Relaxed structures: Pm-3m FeCo(110) on Pnnm RuP2(010)

4 cells of FeCo(110) on 3 of RuP2(010), with [001] along [001]; the film is strained by +2.2% and −4.3% in the plane and +1.2% along its normal. The learned potential PET-MAD placed the film on the substrate, for up to three pairs of terminations. DFT then relaxed up to 6 Å on each side of the interface, with the rest of the substrate held and the rest of the film rigid, and the same atoms of each slab alone.

The interface (24 Co, 24 Fe, 48 P and 24 Ru atoms), relaxed in r2SCAN+rVV10:
120
Lattice="2.8889 0 0 0 15.3139 0 0 0 48" pbc="T T F"
P 0 4.296 7.07
P 0 9.4 7.07
P 0 14.505 7.07
Ru 1.442 2.588 7.868
Ru 1.442 7.692 7.868
Ru 1.442 12.797 7.868
P 0 0.857 8.522
P 0 5.961 8.522
P 0 11.066 8.522
P 1.446 3.389 9.96
P 1.446 8.493 9.96
P 1.446 13.598 9.96
Ru 0.001 0.003 10.733
Ru 0.001 5.107 10.733
Ru 0.001 10.212 10.733
P 1.447 1.716 11.448
P 1.447 6.821 11.448
P 1.447 11.925 11.448
P 0 4.277 12.915
P 0 9.381 12.915
P 0 14.486 12.915
Ru 1.444 2.552 13.659
Ru 1.444 7.657 13.659
Ru 1.444 12.762 13.659
P 0 0.828 14.403
P 0 5.932 14.403
P 0 11.037 14.403
P 1.444 3.38 15.861
P 1.444 8.485 15.861
P 1.444 13.589 15.861
Ru 0 0 16.605
Ru 0 5.105 16.605
Ru 0 10.209 16.605
P 1.444 1.724 17.349
P 1.444 6.829 17.349
P 1.444 11.934 17.349
P 0 4.277 18.806
P 0 9.381 18.806
P 0 14.486 18.806
Ru 1.444 2.552 19.551
Ru 1.444 7.657 19.551
Ru 1.444 12.762 19.551
P 0 0.828 20.295
P 0 5.932 20.295
P 0 11.037 20.295
P 1.444 3.38 21.752
P 1.444 8.485 21.752
P 1.444 13.589 21.752
Ru 0 0 22.496
Ru 0 5.105 22.496
Ru 0 10.209 22.496
P 1.444 1.724 23.241
P 1.444 6.829 23.241
P 1.444 11.934 23.241
P 0.001 4.261 24.694
P 0 9.377 24.702
P 0.001 14.481 24.692
Ru 1.445 2.537 25.438
Ru 1.445 12.775 25.424
Ru 1.445 7.665 25.451
P 0.001 0.819 26.212
P 0 5.934 26.19
P 0.001 11.034 26.203
P 1.444 3.395 27.594
P 1.445 8.56 27.647
P 1.444 13.7 27.56
Ru 0 5.083 28.335
Ru 2.888 0.006 28.41
Ru 0 10.27 28.394
P 1.444 6.826 29.038
P 1.446 12.08 28.983
P 1.444 1.779 29.098
Fe 2.887 1.568 30.848
Co 1.442 3.523 30.789
Fe 2.887 9.132 30.843
Fe 2.887 13.02 30.757
Co 1.443 14.935 30.834
Fe 2.887 5.451 30.91
Co 1.442 11.036 30.946
Co 1.442 7.309 31.138
Fe 2.887 3.467 32.806
Co 1.442 13.019 32.839
Fe 2.887 14.938 32.812
Co 1.443 1.548 32.853
Co 1.442 5.375 32.925
Co 1.442 9.202 32.928
Fe 2.887 11.108 32.879
Fe 2.887 7.295 33.017
Fe 2.887 1.539 34.856
Co 1.442 3.446 34.867
Fe 2.887 5.347 34.904
Co 1.442 7.281 34.939
Fe 2.887 9.214 34.913
Co 1.442 11.123 34.889
Fe 2.887 13.035 34.858
Co 1.442 14.941 34.855
Co 1.442 1.542 36.888
Fe 2.887 3.456 36.888
Co 1.442 5.37 36.888
Fe 2.887 7.285 36.888
Co 1.442 9.199 36.888
Fe 2.887 11.113 36.888
Co 1.442 13.027 36.888
Fe 2.887 14.942 36.888
Fe 2.887 1.542 38.911
Co 1.442 3.456 38.911
Fe 2.887 5.37 38.911
Co 1.442 7.285 38.911
Fe 2.887 9.199 38.911
Co 1.442 11.113 38.911
Fe 2.887 13.027 38.911
Co 1.442 14.942 38.911
Co 1.442 1.542 40.934
Fe 2.887 3.456 40.934
Co 1.442 5.37 40.934
Fe 2.887 7.285 40.934
Co 1.442 9.199 40.934
Fe 2.887 11.113 40.934
Co 1.442 13.027 40.934
Fe 2.887 14.942 40.934

The strained slab of Pm-3m FeCo(110) alone (24 Co and 24 Fe atoms), relaxed in r2SCAN+rVV10:
48
Lattice="2.8889 0 0 0 15.3139 0 0 0 24" pbc="T T F"
Fe 2.883 1.484 6.984
Fe 2.883 5.312 6.984
Fe 2.883 9.14 6.984
Fe 2.883 12.969 6.984
Co 1.439 3.398 7.115
Co 1.439 7.226 7.115
Co 1.439 11.055 7.115
Co 1.439 14.883 7.115
Co 1.439 1.484 9.024
Fe 2.883 3.398 9.006
Co 1.439 5.312 9.024
Fe 2.883 7.226 9.006
Co 1.439 9.14 9.024
Fe 2.883 11.055 9.006
Co 1.439 12.969 9.024
Fe 2.883 14.883 9.006
Fe 2.883 1.483 11.016
Co 1.439 3.398 11.02
Fe 2.883 5.312 11.016
Co 1.439 7.226 11.02
Fe 2.883 9.14 11.016
Co 1.439 11.055 11.02
Fe 2.883 12.969 11.016
Co 1.439 14.883 11.02
Co 1.439 1.483 13.011
Fe 2.883 3.398 13.011
Co 1.439 5.312 13.011
Fe 2.883 7.226 13.011
Co 1.439 9.14 13.011
Fe 2.883 11.055 13.011
Co 1.439 12.969 13.011
Fe 2.883 14.883 13.011
Fe 2.883 1.483 15.034
Co 1.439 3.398 15.034
Fe 2.883 5.312 15.034
Co 1.439 7.226 15.034
Fe 2.883 9.14 15.034
Co 1.439 11.055 15.034
Fe 2.883 12.969 15.034
Co 1.439 14.883 15.034
Co 1.439 1.483 17.057
Fe 2.883 3.398 17.057
Co 1.439 5.312 17.057
Fe 2.883 7.226 17.057
Co 1.439 9.14 17.057
Fe 2.883 11.055 17.057
Co 1.439 12.969 17.057
Fe 2.883 14.883 17.057
